Relaxed surfaces of ZnTeAs2Rb6 (R-3m)

Miller indices refer to the conventional cell with roughly a = 5.9 Å, c = 42.1 Å. A slab's termination, or an adsorbate's site, needn't be the most stable one. Unless it was free, the lattice is the bulk crystal's, which may come from another functional.

A (0001) slab (2 As, 6 Rb, 1 Te and 1 Zn atoms), relaxed in r2SCAN+rVV10 with the first 3 atoms held:
10
Lattice="5.9554 0 0 -2.9777 5.1576 0 0 0 27.6076" pbc="T T F"
Rb 2.978 1.719 12.89
As 0 3.438 13.988
Rb 0 0 15.023
Rb 0 0 8.019
Te 2.978 1.719 9.214
Rb 0 3.438 10.535
Zn 0 3.438 16.278
Rb 2.978 1.719 17.45
As 0 3.438 18.567
Rb 0 0 19.635

A (01-12) slab (6 As, 18 Rb, 3 Te and 3 Zn atoms), relaxed in r2SCAN+rVV10:
30
Lattice="5.9554 0 0 0 14.4863 0 0 0 29.8542" pbc="T T F"
Rb 0 12.227 7.968
Rb 2.978 7.691 8.622
Rb 0 2.495 9.026
As 2.978 11.021 9.445
Zn 2.978 13.289 9.841
Te 0 6.034 9.894
As 2.978 1.022 10.386
Rb 0 9.535 10.909
Rb 2.978 4.37 11.283
Rb 0 14.066 11.831
Rb 2.978 11.281 12.993
Rb 0 6.444 13.57
Rb 2.978 1.257 14.012
As 0 9.805 14.454
Te 2.978 4.795 14.927
Zn 0 12.038 14.927
As 0 14.271 15.401
Rb 2.978 8.333 15.842
Rb 0 3.146 16.285
Rb 2.978 12.795 16.861
Rb 0 10.01 18.023
Rb 2.978 5.22 18.571
Rb 0 0.055 18.945
As 2.978 8.568 19.468
Te 0 3.556 19.961
Zn 2.978 10.787 20.013
As 2.978 13.055 20.41
Rb 0 7.095 20.829
Rb 2.978 1.899 21.232
Rb 0 11.849 21.886

A (01-15) slab (6 As, 18 Rb, 3 Te and 3 Zn atoms), relaxed in r2SCAN+rVV10 with the first 14 atoms held:
30
Lattice="5.9554 0 0 2.9777 16.4901 0 0 0 29.8186" pbc="T T F"
Rb 5.955 11.943 12.351
Rb 2.978 3.219 13.066
Te 2.978 9.948 13.147
Rb 5.955 0.188 13.229
Rb 5.955 7.953 13.943
As 5.955 14.899 14.157
Rb 2.978 13.065 15.051
Zn 2.978 0.359 15.348
Rb 5.955 4.143 15.645
As 2.978 2.309 16.539
Rb 2.978 9.255 16.753
Rb 5.955 0.53 17.467
Te 5.955 7.26 17.549
Rb 5.955 13.989 17.63
Rb 2.978 14.735 7.943
Rb 2.978 2.685 8.693
Te 5.955 12.813 8.822
Rb 2.978 10.97 9.554
As 5.955 1.14 9.771
Rb 5.955 15.806 10.743
Zn 5.955 3.138 10.896
Rb 2.978 6.739 11.347
As 5.955 5.029 12.181
Rb 2.978 5.375 18.182
As 2.978 12.126 18.521
Rb 5.955 10.373 19.429
Zn 2.978 14.065 19.737
Rb 2.978 1.348 20.068
As 2.978 16.074 20.843
Rb 5.955 14.444 21.938

A (0 1 -1 14) slab (8 As, 24 Rb, 4 Te and 4 Zn atoms), relaxed in r2SCAN+rVV10 with the first 20 atoms held:
40
Lattice="5.9554 0 0 0 27.8807 0 0 0 28.6101" pbc="T T F"
Rb 0 14.837 11.951
As 2.978 16.843 11.976
Rb 0 18.882 12.057
Rb 0 23.044 12.363
Zn 0 11.237 12.607
Te 2.978 25.178 12.607
Rb 0 27.312 12.85
Rb 0 3.593 13.156
As 2.978 5.631 13.237
Rb 0 7.638 13.262
Rb 2.978 10.385 14.554
As 0 12.391 14.58
Rb 2.978 14.43 14.66
Rb 2.978 18.591 14.966
Zn 2.978 6.785 15.21
Te 0 20.725 15.21
Rb 2.978 22.859 15.454
As 0 1.179 15.84
Rb 2.978 27.021 15.76
Rb 2.978 3.185 15.866
Rb 0 16.211 7.817
Rb 0 12.285 8.004
As 2.978 14.333 8.146
Zn 2.978 15.682 9.996
Rb 2.978 8.053 10.531
As 0 10.005 10.678
Rb 2.978 12.112 10.831
Rb 0 5.937 17.074
As 2.978 7.937 17.197
Rb 0 9.997 17.209
Rb 0 14.233 17.474
Zn 0 2.318 17.831
Te 2.978 16.38 17.815
Rb 0 18.398 18.036
As 0 3.584 19.727
Rb 2.978 5.556 19.84
Rb 2.978 1.688 20.032
Rb 2.978 9.997 20.043
Te 0 11.959 20.242
Rb 2.978 14.042 20.591

A (0001) slab (4 As, 12 Rb, 2 Te and 2 Zn atoms), relaxed in r2SCAN+rVV10 with the first 10 atoms held:
20
Lattice="5.9554 0 0 0 10.3151 0 0 0 29.9724" pbc="T T F"
As 2.978 1.719 12.701
As 0 6.877 12.701
Rb 0 3.438 13.735
Rb 2.978 8.596 13.735
Zn 2.978 1.719 14.986
Zn 0 6.877 14.986
Rb 0 0 16.237
Rb 2.978 5.158 16.237
As 2.978 1.719 17.272
As 0 6.877 17.272
Rb 2.978 0.455 6.509
Te 0 9.89 7.8
Rb 0 6.937 9.314
Rb 0 0.289 11.276
Rb 2.978 5.014 11.817
Rb 2.978 8.739 18.156
Rb 0 3.149 18.696
Rb 0 6.817 20.658
Te 0 3.864 22.172
Rb 2.978 2.983 23.463

A (0001) slab (4 As, 12 Rb, 2 Te and 2 Zn atoms), relaxed in r2SCAN+rVV10 with the first 12 atoms held:
20
Lattice="5.9554 0 0 -2.9777 5.1576 0 0 0 41.68" pbc="T T F"
Rb 2.978 1.719 12.89
As 0 3.438 13.988
Rb 0 0 15.023
Zn 0 3.438 16.274
Rb 2.978 1.719 17.524
As 0 3.438 18.559
Rb 0 0 19.658
Rb 0 3.438 22.022
Te 0 0 23.31
Rb 2.978 1.719 24.597
Rb 0 0 26.962
As 2.978 1.719 28.061
Rb 0 0 8.038
Te 2.978 1.719 9.229
Rb 0 3.438 10.545
Rb 0 3.438 29.071
Zn 2.978 1.719 30.348
Rb 0 0 31.51
As 2.978 1.719 32.635
Rb 0 3.438 33.703
